Relaxed crystal structures

TlTe (I4/mcm), relaxed in r2SCAN:
{"group": "I4/mcm", "cell": {"a": 13.205, "c": 6.188}, "sites": [["Tl", "16k", 0.0807, 0.2301, 0], ["Te", "8h", 0.162, 0.662, 0], ["Te", "4d", 0, 0.5, 0], ["Te", "4a", 0, 0, 0.25]]}

InTe (I4/mcm), relaxed in r2SCAN:
{"group": "I4/mcm", "cell": {"a": 12.683, "c": 6.274}, "sites": [["In", "16k", 0.0786, 0.2313, 0], ["Te", "8h", 0.1689, 0.6689, 0], ["Te", "4d", 0, 0.5, 0], ["Te", "4a", 0, 0, 0.25]]}

NaTe (I4/mcm), relaxed in r2SCAN:
{"group": "I4/mcm", "cell": {"a": 12.456, "c": 6.042}, "sites": [["Na", "16k", 0.0763, 0.2268, 0], ["Te", "8h", 0.1696, 0.6696, 0], ["Te", "4d", 0, 0.5, 0], ["Te", "4a", 0, 0, 0.25]]}

LiTe (P63/mmc), relaxed in r2SCAN:
{"group": "P6_3/mmc", "cell": {"a": 4.431, "c": 6.091}, "sites": [["Te", "2a", 0, 0, 0], ["Li", "2c", "1/3", "2/3", 0.25]]}

KTe (I4/mcm), relaxed in r2SCAN:
{"group": "I4/mcm", "cell": {"a": 13.511, "c": 6.258}, "sites": [["K", "16k", 0.0807, 0.2286, 0], ["Te", "8h", 0.1599, 0.6599, 0], ["Te", "4d", 0, 0.5, 0], ["Te", "4a", 0, 0, 0.25]]}

AgTe (Pmmn), relaxed in r2SCAN:
{"group": "Pmmn", "origin": 2, "cell": {"a": 3.141, "b": 4.518, "c": 7.581}, "sites": [["Ag", "2b", 0.25, 0.75, 0.4336], ["Te", "2a", 0.25, 0.25, 0.213]]}

LiTe (P42/mcm), relaxed in r2SCAN:
{"group": "P4_2/mcm", "cell": {"a": 7.146, "c": 6.494}, "sites": [["Te", "2a", 0, 0, 0], ["Te", "4i", 0.2894, 0.2894, 0], ["Li", "2d", 0.5, 0.5, 0.25], ["Li", "4e", 0, 0.5, 0.25]]}

NaTe (P42/mcm), relaxed in r2SCAN:
{"group": "P4_2/mcm", "cell": {"a": 7.668, "c": 6.909}, "sites": [["Te", "2a", 0, 0, 0], ["Te", "4i", 0.274, 0.274, 0], ["Na", "2d", 0.5, 0.5, 0.25], ["Na", "4e", 0, 0.5, 0.25]]}

AgTe (Cmcm), relaxed in r2SCAN:
{"group": "Cmcm", "cell": {"a": 3.083, "b": 8.651, "c": 8.088}, "sites": [["Ag", "4a", 0, 0, 0], ["Te", "4c", 0, 0.2056, 0.25]]}
